Relaxed structures: GaZn on amorphous ZrO2

The learned potential PET-MAD made the oxide and the electrode by melting and quenching. DFT then relaxed the atoms toward forces of 0.1 eV/Å.

A periodic stack of oxide and electrode (Ga36O84Zn35Zr42), relaxed in r2SCAN:
197
Lattice="10.5 0 0 0 10.5 0 0 0 26.6447" pbc="T T T"
Zr 3.533 2.522 0.059
Zr 1.201 5.933 0.268
Zr 9.521 9.318 0.587
O 8.158 7.63 0.682
Zr 10.158 2.333 0.801
Zr 6.894 1.02 0.946
O 0.61 4.19 1.075
O 0.359 7.711 1.131
O 0.368 0.363 1.208
O 3.638 0.446 1.181
O 5.382 2.703 1.173
O 5.172 8.103 1.22
O 8.118 2.785 1.355
Zr 6.87 4.408 1.747
O 7.828 9.844 1.735
O 4.985 5.583 1.801
O 2.737 2.655 2.016
O 2.246 6.025 2.126
O 2.705 8.74 2.145
Zr 2.033 0.168 2.419
Zr 7.202 7.956 2.364
Zr 3.986 7.17 2.714
O 7.75 5.917 2.777
O 0.041 2.49 2.916
O 6.068 0.9 2.953
Zr 1.484 4.05 3.109
Zr 0.938 7.565 3.134
Zr 4.536 2.407 3.205
O 9.005 8.045 3.428
O 0.165 5.654 3.528
O 6.135 3.776 3.589
O 0.72 9.585 3.615
O 5.647 7.762 3.851
O 8.764 0.659 4.038
O 3.108 0.915 4.005
O 3.384 4.04 4.088
O 2.658 7.286 4.335
Zr 8.982 6.173 4.542
Zr 6.816 0.627 4.864
Zr 9.744 2.349 4.88
O 8.746 4.192 4.909
Zr 9.713 9.571 5.036
O 1.096 3.358 5.068
O 5.166 2.042 5.197
O 0.06 7.6 5.386
Zr 6.63 3.92 5.531
O 7.717 9.251 5.526
O 7.16 6.154 5.583
O 5.318 9.965 5.829
Zr 3.579 0.481 5.918
O 7.691 2.16 5.85
Zr 6.079 7.911 5.886
O 10.341 0.722 6.04
Zr 2.995 3.917 6.083
Zr 2.29 7.551 6.308
O 2.296 9.561 6.291
O 4.95 4.517 6.49
O 4.293 7.49 6.548
O 2.063 5.518 6.765
O 3.03 2.096 7.037
Zn 10.167 0.892 7.982
Zn 5.689 5.418 8.303
Zn 1.033 5.516 8.55
Ga 10.242 3.253 8.66
Zn 8.834 5.35 8.729
Ga 7.433 7.426 8.896
Zn 10.114 7.503 8.902
Ga 2.941 1.836 9.046
Zn 7.182 3.521 8.998
Zn 4.84 7.776 8.978
Ga 2.18 7.978 9.286
Zn 8.963 9.559 9.31
Ga 1.314 10.374 9.475
Zn 8.22 1.342 9.568
Ga 5.679 1.46 9.66
Zn 3.472 5.85 9.688
Zn 6.469 9.618 9.688
Zn 3.934 10.011 9.713
Ga 4.649 3.724 9.973
Zn 1.909 3.829 10.182
Zn 0.264 1.867 10.906
Zn 9.03 3.785 10.933
Ga 7.555 5.971 11.154
Zn 1.308 6.363 11.258
Zn 0.155 8.748 11.264
Zn 6.539 3.291 11.758
Ga 3.949 7.383 11.78
Ga 8.345 9.525 12.144
Ga 1.79 0.222 12.241
Ga 4.161 9.925 12.494
Ga 8.622 1.655 12.64
Ga 2.671 2.799 12.594
Ga 6.395 7.91 12.628
Zn 6.166 0.846 12.705
Zn 0.429 4.378 12.681
Ga 9.498 6.86 12.702
Zn 5.506 5.444 12.925
Ga 2.841 5.505 13.3
Ga 1.839 8.229 13.289
Ga 8.289 4.225 13.615
Ga 4.963 2.939 13.838
Ga 0.395 1.707 13.854
Ga 7.337 10.222 14.917
Zn 1.399 3.93 15.023
Zn 10.089 5.775 14.964
Ga 9.264 8.339 15.037
Ga 4.391 9.345 15.013
Ga 6.561 7.677 15.233
Zn 5.658 5.009 15.421
Ga 1.604 9.189 15.638
Ga 2.431 6.299 15.697
Zn 9.932 0.249 15.84
Zn 1.693 1.734 16.205
Zn 5.152 1.653 16.297
Zn 8.351 4.268 16.341
Zn 7.709 1.728 16.613
Ga 3.471 3.506 16.849
Ga 3.406 0.023 17.406
Ga 0.624 4.916 17.398
Zn 6.704 6.234 17.386
Ga 9.198 6.639 17.412
Ga 5.027 8.381 17.466
Ga 9.991 2.572 17.591
Zn 6.272 3.571 17.641
Zn 10.325 8.786 17.778
Ga 4.215 5.77 17.864
Ga 2.26 7.678 17.885
Zn 6.1 0.199 18.155
Zn 8.82 0.297 18.34
Ga 0.968 0.509 18.309
Zn 7.621 8.536 18.316
O 6.627 3.367 19.603
O 4.628 5.386 19.945
O 5.598 0.271 20.141
O 8.499 5.337 20.251
O 3.501 2.157 20.391
Zr 6.649 6.283 20.37
O 7.207 8.212 20.378
O 8.213 1.295 20.611
O 1.956 4.868 20.58
Zr 0.011 5.587 20.62
O 1.105 7.296 20.617
Zr 5.016 3.432 20.805
O 10.359 3.424 20.862
Zr 0.886 9.331 20.9
Zr 8.28 3.246 20.977
Zr 3.163 6.619 20.957
O 3.036 8.884 20.997
Zr 3.84 0.203 21.201
Zr 7.251 10.169 21.209
O 1.548 0.724 21.277
O 9.408 9.388 21.402
Zr 1.815 2.924 21.461
O 5.172 7.089 21.676
O 6.56 4.661 21.847
O 3.615 4.034 22.222
O 5.822 2.317 22.452
O 10.202 5.779 22.542
O 5.521 9.92 22.587
O 3.372 1.008 23.039
O 8.631 3.141 23.037
O 2.915 6.587 22.952
O 0.911 8.807 23.032
O 7.869 0.172 23.275
Zr 5.581 7.931 23.436
Zr 9.367 9.241 23.427
O 1.394 3.332 23.458
O 7.665 7.942 23.504
Zr 6.352 4.028 23.808
O 10.35 0.517 24.087
Zr 5.276 1.053 24.108
Zr 3.069 4.627 24.055
Zr 10.005 4.687 24.191
O 7.941 5.235 24.237
O 5.004 5.576 24.283
O 3.972 8.805 24.348
Zr 2.143 7.869 24.366
Zr 1.828 0.839 24.514
Zr 8.692 1.679 24.482
O 4.419 3.061 24.686
O 1.442 5.816 24.809
O 6.79 2.276 24.973
Zr 8.002 6.891 25.45
O 9.466 8.557 25.366
O 3.745 0.824 25.453
O 9.736 3.081 25.517
O 5.994 7.571 25.456
O 1.892 9.601 25.564
O 9.789 5.868 25.877
O 1.609 2.067 26.096
O 5.891 10.478 26.144
O 3.242 4.632 26.302
O 3.065 7.313 26.28
O 8.739 0.753 26.447
Zr 4.867 6.136 26.451
Zr 4.012 9.41 26.532
O 6.755 5.278 26.563

A periodic stack of oxide and electrode (Ga36O84Zn35Zr42), relaxed in r2SCAN:
197
Lattice="10.5 0 0 0 10.5 0 0 0 26.8046" pbc="T T T"
Zr 2.208 3.231 0.218
O 5.887 9.765 0.279
Zr 7.181 1.013 0.428
Zr 6.851 5.728 0.424
O 3.048 1.319 0.545
Zr 9.439 3.31 0.622
O 0.736 4.512 1.028
O 2.928 6.428 1.291
O 0.142 7.216 1.275
Zr 9.064 8.784 1.353
O 0.203 2.048 1.526
O 7.757 2.747 1.619
O 8.681 5.114 1.568
Zr 2.029 8.43 1.693
O 5.728 1.192 2.025
O 3.397 3.42 2.084
O 5.916 5.059 2.118
O 0.37 9.623 2.078
O 8.375 0.129 2.21
O 3.467 9.782 2.314
Zr 3.78 1.434 2.535
O 7.958 7.707 2.546
Zr 0.108 5.656 2.719
Zr 3.878 5.316 2.785
Zr 10.371 0.855 3.063
Zr 7.501 4.188 3.211
O 1.859 1.293 3.515
O 2.362 7.799 3.561
O 6.002 9.492 3.597
O 1.864 5.071 3.716
Zr 6.981 0.789 3.804
O 4.812 6.921 3.821
O 8.815 1.961 4.045
O 6.247 2.86 3.998
O 9.411 4.599 3.986
Zr 4.14 8.928 4.16
O 10.367 7.006 4.288
Zr 7.196 8.001 4.379
O 4.232 0.887 4.515
O 4.218 4.437 4.704
O 7.141 5.799 4.708
O 8.225 9.761 4.759
O 0.143 0.3 5.2
Zr 2.212 0.906 5.507
Zr 1.542 7.456 5.495
O 0.85 2.798 5.648
Zr 2.201 4.329 5.608
O 2.738 9.38 5.562
Zr 5.23 2.69 5.775
Zr 9.215 5.784 5.769
Zr 5.154 6.045 5.849
O 5.536 8.13 5.837
O 6.658 1.272 5.906
Zr 9.46 2.23 5.947
O 8.388 7.615 6.104
O 3.144 6.266 6.177
O 3.251 2.596 6.275
O 0.687 5.565 6.278
Zr 9.372 9.497 6.444
O 8.624 3.943 6.539
O 5.817 4.318 6.795
O 0.475 8.422 6.774
O 8.975 0.846 7.256
Zn 5.767 8.841 7.75
Zn 6.839 0.657 7.902
Zn 7.413 4.248 8.125
Ga 1.895 0.871 8.419
Zn 8.385 6.715 8.831
Ga 5.6 6.641 9.043
Zn 4.484 0.395 9.097
Ga 8.284 9.24 9.297
Zn 5.896 2.539 9.63
Ga 9.717 4.78 9.732
Ga 8.453 2.042 9.776
Zn 3.266 2.556 9.822
Zn 1.832 4.795 9.826
Ga 0.578 2.537 9.957
Ga 2.367 9.244 10.025
Ga 0.004 10.305 9.957
Ga 0.467 7.147 10.056
Zn 3.152 6.863 10.345
Ga 4.421 4.707 10.367
Zn 7.006 4.865 10.501
Ga 4.872 8.86 10.691
Zn 6.819 0.142 10.895
Ga 7.202 7.576 11.079
Zn 9.565 8.618 11.81
Zn 4.639 1.442 11.887
Ga 2.124 2.159 12.186
Ga 7.205 2.303 12.439
Ga 8.649 4.726 12.378
Ga 0.492 0.1 12.701
Ga 9.994 2.518 12.788
Ga 0.102 6.402 12.847
Ga 4.041 5.438 12.929
Zn 4.102 8.238 13.082
Zn 8.471 0.174 13.337
Zn 8.076 7.237 13.537
Zn 1.593 4.372 13.758
Ga 6.393 9.3 13.823
Zn 3.62 2.922 14.127
Ga 5.965 3.821 14.174
Zn 2.259 6.891 14.211
Ga 4.43 0.451 14.299
Ga 2.243 9.621 14.256
Ga 5.788 6.599 14.539
Zn 10.022 8.612 14.526
Ga 8.231 5.064 15.054
Zn 0.157 0.6 15.326
Ga 7.792 2.159 15.255
Ga 10.299 3.198 15.325
Zn 0.316 5.784 15.794
Zn 8.192 10.103 15.983
Zn 2.259 3.8 16.262
Zn 1.48 8.15 16.306
Zn 4.596 2.369 16.439
Ga 5.776 9.646 16.49
Ga 2.124 0.044 17.124
Zn 6.644 3.934 17.24
Ga 5.711 6.514 17.184
Zn 3.798 8.374 17.283
Zn 2.602 6.211 17.39
Zn 10.139 9.365 17.369
Zn 0.501 1.998 17.627
Zn 8.585 5.556 17.578
Ga 7.796 8.007 17.653
Ga 6.842 1.366 17.756
Zn 4.306 4.515 17.792
Zn 4.42 0.476 18.13
Ga 0.089 7.002 18.107
Zn 0.676 4.458 18.211
Ga 2.808 2.478 18.513
Ga 8.811 3.21 18.58
Ga 9.132 0.602 18.732
O 7.682 8.624 19.621
O 4.322 9.955 19.837
O 1.065 4.805 20.15
Zr 9.607 8.426 20.384
O 5.603 3.263 20.522
Zr 2.179 6.589 20.454
O 9.413 0.055 20.59
O 8.727 3.42 20.577
O 1.29 8.557 20.572
Zr 6.052 9.292 20.657
O 8.981 6.503 21.224
Zr 2.814 9.785 21.279
Zr 3.861 3.155 21.372
Zr 10.084 4.756 21.436
O 3.587 7.742 21.392
O 6.859 0.353 21.643
O 3.242 5.088 21.564
O 2.75 1.401 21.696
O 6.327 7.648 21.837
Zr 7.07 3.247 21.888
O 1.025 6.417 22.273
O 4.646 9.722 22.402
O 9.592 8.823 22.476
Zr 8.794 0.204 22.553
O 5.346 2.403 22.95
O 6.246 4.803 22.929
O 0.651 3.826 23
O 8.648 4.41 22.98
Zr 7.801 6.362 22.964
O 1.715 9.903 23.054
Zr 4.742 7.705 23.228
O 7.895 1.992 23.338
O 10.343 1.233 23.421
O 3.173 3.355 23.52
Zr 2.235 5.194 23.484
Zr 0.742 8.174 23.64
Zr 5.734 0.515 23.663
Zr 1.924 1.529 23.653
O 2.744 7.492 24.026
O 7.427 9.892 24.041
O 9.47 6.728 24.136
Zr 9.521 2.958 24.307
O 4.255 5.735 24.281
O 6.564 7.158 24.293
O 3.515 0.773 24.594
Zr 5.127 3.867 24.591
O 5.009 9.132 24.776
O 1.119 2.553 25.408
O 1.588 5.681 25.423
O 5.805 1.382 25.618
O 0.414 8.269 25.553
O 9.499 4.496 25.702
Zr 6.9 8.648 25.668
O 6.583 4.37 25.861
O 8.692 2.032 26.033
Zr 10.206 6.396 26.045
Zr 3.44 6.656 26.068
O 3.732 4.193 26.186
Zr 4.094 10.361 26.331
O 8.344 9.847 26.591
O 5.402 6.967 26.669
O 8.228 7.241 26.663
O 2.981 8.639 26.662

A periodic stack of oxide and electrode (Ga36O84Zn35Zr42), relaxed in r2SCAN:
197
Lattice="10.5 0 0 0 10.5 0 0 0 26.6751" pbc="T T T"
Zr 4.188 0.534 0.025
O 2.547 2.11 0.161
Zr 7.155 9.41 0.235
Zr 3.516 4.045 0.345
Zr 7.207 2.153 0.395
O 9.092 3.186 0.354
O 5.205 5.323 0.359
O 1.247 8.134 0.507
O 5.079 2.409 0.583
O 0.441 0.714 0.876
O 9.181 8.774 0.941
O 8.254 0.546 1.083
O 2.41 5.579 1.091
O 7.529 5.941 1.285
O 2.931 10.261 1.308
O 5.742 0.108 1.366
O 10.252 5.789 1.698
O 0.843 3.274 1.752
Zr 5.552 6.657 1.86
O 4.182 8.102 1.944
O 6.843 8.305 2.138
Zr 2.061 1.57 2.237
O 7.16 3.03 2.264
Zr 2.088 8.594 2.282
O 3.48 3.525 2.436
Zr 9.258 3.785 2.396
Zr 8.77 7.129 2.543
Zr 9.616 10.45 2.515
Zr 1.792 4.822 2.991
Zr 5.368 2.447 3.15
O 10.316 8.433 3.207
Zr 5.058 9.695 3.155
O 1.235 10.399 3.155
O 3.874 0.989 3.268
O 9.629 1.925 3.281
O 2.001 6.853 3.365
O 8.373 5.256 3.507
O 5.487 6.163 3.748
O 6.268 0.794 3.973
O 0.053 4.299 4.114
O 3.299 9.044 4.149
O 8.631 10.067 4.238
O 1.839 2.223 4.271
O 8.344 7.35 4.717
O 5.273 3.248 4.93
O 2.656 4.953 4.867
O 5.925 8.916 4.928
Zr 2.257 0.12 5.117
Zr 10.422 2.414 5.256
Zr 2.34 7.039 5.337
Zr 9.103 5.44 5.386
Zr 9.978 8.745 5.36
Zr 5.992 6.936 5.482
O 0.244 0.468 5.625
O 0.228 6.683 5.633
Zr 7.17 10.369 5.609
O 8.658 3.386 5.817
Zr 3.16 3.213 5.938
O 1.502 8.824 5.941
O 3.396 1.225 6.231
O 7.104 5.429 6.248
O 4.145 6.944 6.249
O 1.232 3.289 6.6
Zr 6.529 3.45 6.636
O 8.598 9.318 6.696
O 6.811 1.432 6.83
O 4.511 3.922 7.256
Zn 0.733 4.16 8.305
Zn 4.211 7.193 8.336
Ga 8.65 8.566 8.58
Ga 9.746 6.227 8.813
Ga 6.547 0.853 8.876
Zn 6.255 8.434 8.905
Zn 8.849 3.835 9.012
Ga 4.094 4.559 9.122
Ga 4.374 10.036 9.175
Ga 0.005 1.947 9.352
Ga 0.151 9.838 9.374
Zn 1.898 6.022 9.47
Ga 2.297 8.565 9.473
Ga 6.465 3.592 9.633
Zn 2.3 0.798 9.902
Zn 4.43 2.082 10.062
Zn 5.753 6.177 10.192
Zn 8.517 0.506 10.306
Zn 2.146 3.315 10.354
Zn 7.614 7.695 11.04
Zn 8.015 5.162 11.112
Zn 5.356 8.92 11.324
Ga 10.295 6.415 11.352
Zn 9.424 2.969 11.472
Ga 3.524 7.029 11.545
Zn 0.603 0.824 11.835
Ga 6.669 2.141 11.794
Ga 9.711 8.956 12.032
Zn 2.67 9.708 12.063
Ga 1.999 5.101 12.267
Zn 4.843 0.607 12.684
Ga 8.496 0.702 13.123
Zn 2.945 2.356 13.085
Zn 6.59 6.086 13.243
Zn 7.098 8.91 13.222
Ga 8.069 3.93 13.558
Zn 0.025 2.375 13.698
Ga 4.164 5.206 13.93
Ga 2.077 7.746 13.853
Zn 0.107 5.999 14.029
Ga 4.794 7.89 14.029
Ga 5.57 2.951 14.106
Zn 0.704 10.082 14.105
Ga 9.391 8.211 14.648
Zn 1.828 4.165 14.7
Ga 3.482 10.265 14.68
Ga 6.408 0.358 14.912
Zn 8.29 5.965 15.221
Ga 1.816 1.604 15.482
Zn 9.774 3.927 15.527
Ga 9.14 1.19 15.746
Zn 6.827 8.13 15.655
Zn 2.159 7.601 16.511
Ga 3.809 5.529 16.676
Ga 5.237 3.131 16.776
Ga 0.212 9.432 16.759
Ga 4.949 10.364 17.073
Ga 2.18 3.596 17.392
Ga 6.439 5.988 17.355
Zn 4.676 7.841 17.412
Zn 7.048 1.299 17.502
Ga 8.93 7.773 17.636
Zn 8.99 5.296 17.681
Ga 0.921 5.868 17.718
Zn 2.577 9.708 17.779
Ga 9.489 2.883 17.901
Ga 1.005 1.328 18.07
Zn 3.628 1.643 18.156
Zn 6.826 9.151 18.258
Zn 7.148 3.693 18.411
Ga 9.064 0.105 18.521
O 1.415 6.193 19.682
O 2.397 9.406 19.96
O 4.444 1.331 20.101
O 3.864 4.473 20.152
O 6.746 3.748 20.362
O 6.432 9.414 20.426
Zr 4.413 9.778 20.359
O 9.956 8.232 20.492
Zr 0.644 9.933 20.683
Zr 3.108 6.181 20.796
Zr 4.867 3.055 21
O 9.485 4.563 21.149
O 4.408 7.671 21.082
Zr 0.085 6.365 21.185
O 6.858 6.546 21.308
Zr 7.991 8.549 21.277
O 1.092 1.424 21.45
Zr 7.594 4.758 21.869
Zr 0.123 3.027 22.074
O 1.674 7.208 22.114
O 1.312 4.69 22.151
O 8.931 10.081 22.268
O 3.969 10.311 22.335
O 9.087 6.964 22.549
O 1.32 9.734 22.602
O 3.661 2.666 22.694
O 6.013 3.771 22.709
O 3.878 5.583 22.698
Zr 5.423 6.887 22.821
O 8.893 2.617 22.979
O 6.408 1.048 23.057
Zr 2.385 0.918 23.234
O 6.803 8.582 23.172
Zr 8.361 0.786 23.75
O 4.145 8.145 23.831
O 1.258 2.629 23.869
Zr 2.469 4.481 23.874
O 6.987 5.916 23.93
Zr 2.054 8.193 23.872
Zr 5.321 9.906 23.902
Zr 5.459 2.622 24.213
Zr 8.564 7.535 24.419
O 4.109 1.031 24.649
O 2.114 6.331 24.786
O 0.134 7.955 24.874
O 4.034 3.901 25.035
O 1.922 10.042 24.995
O 9.988 1.08 25.136
O 8.587 9.507 25.13
O 6.814 0.855 25.476
O 6.868 3.502 25.462
O 9.225 5.923 25.616
O 1.348 4.273 25.821
O 7.058 7.543 25.93
O 5.19 9.433 25.873
Zr 7.19 5.443 26.045
Zr 0.027 9.708 26.055
Zr 0.438 2.488 26.3
Zr 0.707 6.247 26.447

A periodic stack of oxide and electrode (Ga36O84Zn35Zr42), relaxed in r2SCAN:
197
Lattice="10.5 0 0 0 10.5 0 0 0 26.1021" pbc="T T T"
Zr 6.78 1.8 0.104
O 8.733 2.807 0.098
Zr 7.738 5.491 0.052
O 8.177 0.078 0.263
Zr 4.05 6.449 0.274
Zr 4.086 9.934 0.358
O 2.2 5.983 0.722
O 0.362 3.854 1.208
O 8.315 7.321 1.156
O 10.427 1.177 1.273
O 5.185 1.135 1.43
O 3.56 8.226 1.404
O 0.118 9.023 1.381
O 2.724 0.466 1.502
O 5.912 9.107 1.704
O 3.01 3.698 1.917
O 7.963 4.625 1.95
O 0.173 6.507 1.925
O 5.205 6.117 1.996
O 7.468 1.863 2.196
Zr 9.3 2.815 2.156
Zr 1.54 4.993 2.497
Zr 0.97 0.126 2.57
Zr 3.731 2.068 2.647
Zr 9.49 7.792 2.915
Zr 6.688 0.125 2.951
Zr 4.634 7.857 3.111
O 8.458 9.634 3.209
Zr 6.542 5.119 3.268
O 10.074 1.458 3.696
O 10.315 4.022 3.655
O 2.817 6.486 3.656
O 2.171 1.417 3.817
O 5.091 3.656 3.762
O 7.949 6.648 3.954
O 5.054 1.042 4.081
O 0.401 9.222 4.08
O 3.316 8.98 4.285
O 5.938 9.029 4.289
O 2.265 4.026 4.583
O 5.403 6.416 4.639
O 0.066 6.682 4.595
O 7.571 3.982 4.693
O 7.534 1.041 4.905
Zr 0.794 2.592 4.984
Zr 1.768 7.79 5.004
Zr 9.23 10.464 5.073
Zr 3.768 5.156 5.246
Zr 9.23 5.189 5.194
Zr 6.098 2.55 5.274
Zr 4.587 10.096 5.651
Zr 6.972 7.66 5.771
O 8.496 8.851 5.934
O 0.272 0.875 6.111
O 10.179 3.788 6.241
O 2.866 6.637 6.299
O 5.049 4.046 6.381
O 5.254 1.248 6.612
O 8.067 6.11 6.61
O 5.628 8.829 6.773
Ga 1.813 10.373 6.966
Zn 10.242 3.765 8.249
Ga 4.801 4.213 8.374
Ga 2.973 6.638 8.392
Ga 0.97 8.398 8.401
Ga 2.825 1.713 8.506
Ga 5.379 1.519 8.621
Ga 2.203 4.158 8.609
Ga 8.513 5.751 8.562
Zn 5.89 9.501 8.819
Ga 7.673 3.079 8.852
Zn 0.488 6.031 9.144
Zn 5.288 7.074 9.286
Ga 3.536 9.141 9.361
Ga 7.729 8.005 9.538
Zn 7.624 0.602 9.613
Ga 10.015 1.742 9.615
Zn 1.514 0.034 9.915
Ga 9.709 9.508 9.901
Zn 6.51 5.066 9.992
Ga 2.303 2.635 10.905
Zn 2.36 5.395 10.996
Ga 6.614 2.874 11.464
Ga 10.496 5.96 11.746
Ga 4.138 7.237 11.708
Zn 8.293 4.75 11.913
Ga 6.919 6.956 11.889
Ga 10.223 2.918 12.027
Ga 3.261 9.86 12.004
Ga 4.497 4.418 12.09
Zn 8.495 8.876 12.312
Ga 0.571 9.456 12.41
Ga 6.761 0.447 12.482
Zn 4.288 1.848 12.454
Zn 2 7.261 12.955
Zn 1.948 3.781 13.129
Zn 9.289 0.684 13.225
Ga 5.41 8.929 13.535
Zn 7.942 2.911 13.635
Ga 1.31 1.173 13.767
Zn 5.375 6.178 13.892
Zn 10.21 7.251 13.955
Ga 7.999 5.987 14.309
Zn 3.737 0.295 14.427
Ga 10.203 4.367 14.513
Zn 4.019 4.189 14.711
Ga 1.923 5.638 14.937
Ga 8.437 8.872 14.949
Ga 5.657 2.149 14.987
Ga 8.085 0.993 15.616
Zn 0.144 1.608 16.045
Zn 8.3 3.632 16.103
Zn 6.175 4.936 16.067
Zn 6.528 7.544 16.054
Zn 0.212 8.649 16.134
Zn 4.401 9.003 16.204
Zn 1.996 10.407 16.399
Ga 2.387 7.609 16.721
Zn 4.198 0.98 17.002
Zn 2.183 2.483 17.148
Zn 0.13 4.069 17.185
Zn 4.466 3.568 17.302
Ga 6.522 9.945 17.278
Zn 2.451 5.05 17.408
Zn 8.269 5.83 17.427
Ga 4.705 6.457 17.421
Zn 8.571 8.327 17.547
Ga 6.515 2.071 17.648
Zn 0.185 6.551 17.696
Zn 10.102 10.326 17.853
Ga 9.113 2.158 18.091
O 5.404 6.847 19.175
O 7.758 5.602 19.522
O 0.815 9.819 19.464
O 0.475 6.519 19.822
O 3.305 0.957 19.917
Zr 7.84 0.035 19.971
O 1.51 2.807 19.95
O 3.138 8.029 20.13
O 6.098 9.362 20.148
Zr 7.104 3.788 20.169
O 5.069 4.082 20.324
Zr 7.207 7.346 20.316
Zr 0.543 4.584 20.402
Zr 4.121 6.24 20.573
Zr 1.093 8.255 20.6
O 8.741 8.806 20.618
Zr 1.162 0.938 20.687
O 7.358 1.858 20.712
Zr 4.171 9.846 20.761
Zr 3.571 2.79 20.957
O 9.205 3.951 21.033
O 2.603 4.835 21.044
O 9.73 0.861 21.162
O 5.802 6.596 21.697
O 2.252 9.811 21.777
O 4.725 1.158 22.006
O 8.357 6.92 22.149
O 7.445 10.421 22.234
O 2.051 1.957 22.284
O 7.098 3.833 22.288
O 0.463 5.222 22.408
Zr 8.501 1.839 22.533
O 3.371 6.926 22.531
O 0.381 8.389 22.51
O 4.701 9.049 22.653
O 3.919 3.626 22.89
Zr 8.839 5.093 22.852
Zr 8.901 8.931 22.872
Zr 2.362 5.263 23.242
Zr 5.746 0.156 23.452
O 9.482 3.242 23.636
Zr 2.439 8.689 23.637
Zr 5.483 7.209 23.672
O 9.433 0.263 23.779
O 6.975 8.636 23.941
O 7.012 1.865 24.045
Zr 5.728 3.784 23.97
Zr 2.814 2.01 24.14
O 7.157 5.45 24.116
O 1.659 6.804 24.43
O 3.355 0.006 24.513
O 4.43 5.497 24.517
O 1.947 3.872 24.671
O 4.724 2.192 24.91
O 0.976 1.542 25.033
O 4.051 8.089 25.014
O 9.298 8.426 25.039
O 9.644 5.536 25.252
O 1.285 9.123 25.272
Zr 0.064 3.377 25.375
O 5.867 10.318 25.479
Zr 10.203 10.449 25.657
O 6.21 6.97 25.795
O 6.348 3.865 25.987
Zr 0.419 7.258 26.038
Zr 7.373 8.742 26.049
